Relaxed structures from a DFT study of B on Mg's site next to Na on Mg's site in MgO (Fm-3m)

They can include metastable forms, forms that only their symmetry keeps from distorting, and reference structures, such as a clean host or a free molecule. Many lattices were held, and may come from another functional. Learned potentials proposed many of the starting structures, and made any amorphous part.

A supercell with the defect (1 B, 37 Mg, 1 Na and 39 O atoms), relaxed in HSE06:
78
Lattice="-6.3057 4.2038 -6.3057 4.2038 6.3057 -6.3057 6.3057 -4.2038 -6.3057" pbc="T T T"
Mg 6.248 4.143 -14.709
Mg 2.196 4.216 -14.72
O 4.222 4.347 -14.714
O 2.097 6.287 -14.705
Mg 6.247 2.101 -12.657
Mg 4.212 4.148 -12.664
Mg 0.022 0.007 -12.603
O 0.038 2.103 -12.647
Mg 2.182 2.077 -12.565
O 8.419 2.102 -12.584
Mg 0.034 4.189 -12.624
O 2.114 4.177 -12.626
O 6.307 4.196 -12.615
O -0.029 6.282 -12.567
Mg 2.107 6.29 -12.604
Mg -0.006 8.414 -12.602
O 4.208 2.105 -12.459
Mg -2.103 4.113 -10.622
O -0.017 0.031 -10.503
Mg 2.097 0.003 -10.473
O 4.214 -0.02 -10.473
Mg 6.304 0.011 -10.508
O 8.417 -0.028 -10.519
O -2.105 2.113 -10.494
Mg 0.012 2.108 -10.509
O 2.087 2.121 -10.473
Mg 4.219 2.111 -10.473
O 6.327 2.081 -10.5
Mg 8.398 2.092 -10.523
O -0.015 4.204 -10.52
Mg 2.125 4.204 -10.511
O 4.212 4.223 -10.491
Mg 6.285 4.198 -10.51
O 2.111 6.31 -10.542
Mg 4.212 6.294 -10.517
O -0.024 8.376 -10.5
Mg 0.038 6.296 -10.446
Mg -2.101 8.453 -10.441
O -2.17 6.232 -10.23
B -2.604 5.798 -8.946
O -2.094 4.584 -8.498
O -3.816 6.312 -8.496
O 4.182 -2.079 -8.406
Mg 6.199 -2.125 -8.408
O 6.36 -0.052 -8.408
Mg 0.004 0.031 -8.397
O 2.101 0.035 -8.404
Mg 4.186 -0.014 -8.415
Mg -2.144 1.997 -8.408
Mg 2.092 2.123 -8.415
O 4.212 2.085 -8.415
Mg 6.317 2.061 -8.412
O -0.062 2.158 -8.41
Na -4.275 4.124 -8.387
O 6.317 4.077 -8.399
O 2.116 4.191 -8.404
Mg 4.218 4.219 -8.41
Mg 0.022 4.284 -8.416
O 0.135 6.309 -8.409
Mg 2.107 6.304 -8.399
O 4.097 6.328 -8.4
Mg 4.211 2.1 -6.405
Mg 4.181 -2.133 -6.328
O -0.016 0.04 -6.308
Mg 2.074 -0.016 -6.343
O 4.222 0.013 -6.325
O -2.119 2.147 -6.34
Mg -0.038 2.126 -6.332
O 2.118 2.122 -6.325
O -0.022 4.202 -6.319
Mg 2.106 4.228 -6.314
O 4.208 4.168 -6.268
Mg -2.131 4.283 -6.26
O -4.2 4.209 -6.187
O 2.12 0.018 -4.322
Mg 2.01 2.099 -4.315
Mg -2.126 2.104 -4.205
O 0.002 2.105 -4.186

A supercell with the defect (1 B, 37 Mg, 1 Na and 39 O atoms), relaxed in PBEsol:
78
Lattice="-6.3057 4.2038 -6.3057 4.2038 6.3057 -6.3057 6.3057 -4.2038 -6.3057" pbc="T T T"
Mg 6.248 4.145 -14.709
Mg 2.192 4.217 -14.72
O 4.22 4.339 -14.714
O 2.097 6.289 -14.706
Mg 6.248 2.102 -12.658
Mg 4.212 4.149 -12.664
Mg 0.021 0.005 -12.604
O 0.037 2.103 -12.646
Mg 2.179 2.076 -12.571
O 8.417 2.102 -12.586
Mg 0.032 4.189 -12.623
O 2.112 4.178 -12.626
O 6.308 4.198 -12.614
O -0.029 6.283 -12.567
Mg 2.106 6.292 -12.605
Mg -0.006 8.415 -12.604
O 4.207 2.105 -12.47
Mg -2.103 4.116 -10.616
O -0.017 0.03 -10.504
Mg 2.097 0.001 -10.475
O 4.213 -0.019 -10.476
Mg 6.303 0.011 -10.51
O 8.415 -0.029 -10.518
O -2.104 2.112 -10.494
Mg 0.013 2.106 -10.511
O 2.088 2.119 -10.476
Mg 4.217 2.11 -10.477
O 6.325 2.082 -10.502
Mg 8.398 2.092 -10.522
O -0.016 4.203 -10.52
Mg 2.123 4.204 -10.512
O 4.211 4.222 -10.494
Mg 6.286 4.198 -10.51
O 2.111 6.31 -10.541
Mg 4.213 6.293 -10.515
O -0.024 8.377 -10.502
Mg 0.034 6.297 -10.448
Mg -2.102 8.449 -10.443
O -2.164 6.239 -10.231
B -2.593 5.809 -8.931
O -2.088 4.578 -8.489
O -3.823 6.316 -8.487
O 4.181 -2.08 -8.406
Mg 6.207 -2.126 -8.408
O 6.36 -0.051 -8.408
Mg 0.003 0.03 -8.398
O 2.1 0.032 -8.404
Mg 4.188 -0.014 -8.415
Mg -2.142 2.006 -8.409
Mg 2.092 2.121 -8.415
O 4.211 2.085 -8.415
Mg 6.316 2.061 -8.412
O -0.059 2.158 -8.41
Na -4.272 4.126 -8.389
O 6.317 4.08 -8.4
O 2.116 4.192 -8.405
Mg 4.218 4.218 -8.41
Mg 0.023 4.28 -8.416
O 0.125 6.309 -8.409
Mg 2.105 6.305 -8.401
O 4.1 6.326 -8.401
Mg 4.21 2.1 -6.397
Mg 4.183 -2.132 -6.327
O -0.015 0.037 -6.307
Mg 2.076 -0.017 -6.343
O 4.222 0.013 -6.324
O -2.118 2.146 -6.339
Mg -0.035 2.124 -6.329
O 2.118 2.12 -6.324
O -0.021 4.2 -6.32
Mg 2.104 4.228 -6.314
O 4.206 4.168 -6.267
Mg -2.13 4.279 -6.266
O -4.201 4.207 -6.192
O 2.122 0.019 -4.317
Mg 2.013 2.098 -4.309
Mg -2.126 2.104 -4.205
O 0.001 2.104 -4.186

A supercell with the defect (1 B, 37 Mg, 1 Na and 39 O atoms), relaxed in RPBE:
78
Lattice="-6.3057 4.2038 -6.3057 4.2038 6.3057 -6.3057 6.3057 -4.2038 -6.3057" pbc="T T T"
Mg 6.248 4.147 -14.709
Mg 2.19 4.217 -14.719
O 4.221 4.332 -14.713
O 2.097 6.29 -14.706
Mg 6.248 2.103 -12.658
Mg 4.212 4.151 -12.663
Mg 0.02 0.003 -12.605
O 0.039 2.103 -12.647
Mg 2.178 2.077 -12.575
O 8.416 2.102 -12.586
Mg 0.032 4.19 -12.622
O 2.111 4.179 -12.626
O 6.31 4.199 -12.613
O -0.03 6.284 -12.565
Mg 2.105 6.294 -12.606
Mg -0.006 8.415 -12.604
O 4.208 2.106 -12.48
Mg -2.103 4.116 -10.615
O -0.018 0.029 -10.504
Mg 2.097 0.001 -10.476
O 4.214 -0.018 -10.478
Mg 6.303 0.011 -10.511
O 8.415 -0.029 -10.517
O -2.103 2.112 -10.494
Mg 0.013 2.106 -10.512
O 2.089 2.119 -10.477
Mg 4.217 2.11 -10.48
O 6.325 2.083 -10.504
Mg 8.398 2.093 -10.52
O -0.016 4.204 -10.519
Mg 2.123 4.205 -10.513
O 4.211 4.221 -10.496
Mg 6.286 4.197 -10.51
O 2.11 6.311 -10.54
Mg 4.213 6.293 -10.514
O -0.023 8.378 -10.502
Mg 0.032 6.298 -10.448
Mg -2.102 8.447 -10.443
O -2.163 6.241 -10.233
B -2.594 5.808 -8.929
O -2.089 4.572 -8.487
O -3.829 6.315 -8.485
O 4.182 -2.08 -8.406
Mg 6.214 -2.127 -8.408
O 6.361 -0.051 -8.408
Mg 0.002 0.03 -8.399
O 2.1 0.031 -8.404
Mg 4.19 -0.013 -8.415
Mg -2.141 2.014 -8.409
Mg 2.092 2.12 -8.415
O 4.211 2.085 -8.414
Mg 6.315 2.061 -8.411
O -0.058 2.159 -8.41
Na -4.273 4.125 -8.389
O 6.317 4.081 -8.4
O 2.116 4.192 -8.405
Mg 4.218 4.217 -8.409
Mg 0.024 4.279 -8.415
O 0.117 6.31 -8.408
Mg 2.103 6.307 -8.401
O 4.101 6.325 -8.401
Mg 4.209 2.1 -6.391
Mg 4.185 -2.131 -6.327
O -0.016 0.036 -6.307
Mg 2.077 -0.017 -6.343
O 4.223 0.013 -6.323
O -2.117 2.148 -6.34
Mg -0.033 2.123 -6.328
O 2.118 2.119 -6.323
O -0.02 4.2 -6.319
Mg 2.103 4.228 -6.314
O 4.206 4.168 -6.265
Mg -2.129 4.279 -6.269
O -4.201 4.207 -6.195
O 2.122 0.018 -4.315
Mg 2.013 2.098 -4.308
Mg -2.125 2.104 -4.205
O 0.002 2.104 -4.186

A supercell with the defect (1 B, 37 Mg, 1 Na and 39 O atoms), relaxed in r2SCAN:
78
Lattice="-6.3057 4.2038 -6.3057 4.2038 6.3057 -6.3057 6.3057 -4.2038 -6.3057" pbc="T T T"
Mg 6.248 4.144 -14.709
Mg 2.194 4.217 -14.72
O 4.221 4.345 -14.714
O 2.097 6.288 -14.706
Mg 6.248 2.102 -12.657
Mg 4.212 4.148 -12.663
Mg 0.022 0.007 -12.605
O 0.037 2.103 -12.646
Mg 2.181 2.077 -12.568
O 8.419 2.102 -12.585
Mg 0.034 4.189 -12.624
O 2.114 4.178 -12.626
O 6.308 4.197 -12.615
O -0.029 6.283 -12.567
Mg 2.107 6.291 -12.604
Mg -0.005 8.416 -12.603
O 4.208 2.105 -12.463
Mg -2.103 4.114 -10.62
O -0.017 0.031 -10.504
Mg 2.097 0.003 -10.475
O 4.213 -0.019 -10.475
Mg 6.303 0.011 -10.508
O 8.416 -0.028 -10.518
O -2.104 2.112 -10.495
Mg 0.012 2.107 -10.509
O 2.088 2.12 -10.474
Mg 4.219 2.111 -10.475
O 6.326 2.082 -10.5
Mg 8.399 2.093 -10.522
O -0.015 4.204 -10.519
Mg 2.124 4.204 -10.511
O 4.212 4.222 -10.492
Mg 6.286 4.198 -10.51
O 2.111 6.31 -10.541
Mg 4.213 6.294 -10.516
O -0.024 8.377 -10.5
Mg 0.037 6.297 -10.447
Mg -2.101 8.452 -10.442
O -2.17 6.233 -10.233
B -2.603 5.8 -8.94
O -2.094 4.577 -8.495
O -3.824 6.311 -8.494
O 4.183 -2.08 -8.406
Mg 6.203 -2.126 -8.408
O 6.359 -0.051 -8.408
Mg 0.004 0.03 -8.397
O 2.101 0.034 -8.404
Mg 4.187 -0.014 -8.415
Mg -2.143 2 -8.408
Mg 2.092 2.122 -8.415
O 4.212 2.085 -8.414
Mg 6.317 2.062 -8.412
O -0.06 2.157 -8.41
Na -4.273 4.125 -8.39
O 6.317 4.079 -8.4
O 2.116 4.191 -8.404
Mg 4.219 4.219 -8.41
Mg 0.023 4.283 -8.415
O 0.132 6.309 -8.409
Mg 2.107 6.305 -8.4
O 4.1 6.327 -8.401
Mg 4.211 2.1 -6.402
Mg 4.182 -2.133 -6.327
O -0.016 0.039 -6.308
Mg 2.075 -0.016 -6.343
O 4.221 0.012 -6.324
O -2.118 2.146 -6.339
Mg -0.037 2.126 -6.331
O 2.118 2.121 -6.324
O -0.022 4.202 -6.319
Mg 2.106 4.228 -6.314
O 4.208 4.168 -6.268
Mg -2.13 4.281 -6.262
O -4.2 4.209 -6.191
O 2.12 0.017 -4.32
Mg 2.01 2.099 -4.313
Mg -2.125 2.104 -4.204
O 0.002 2.105 -4.186
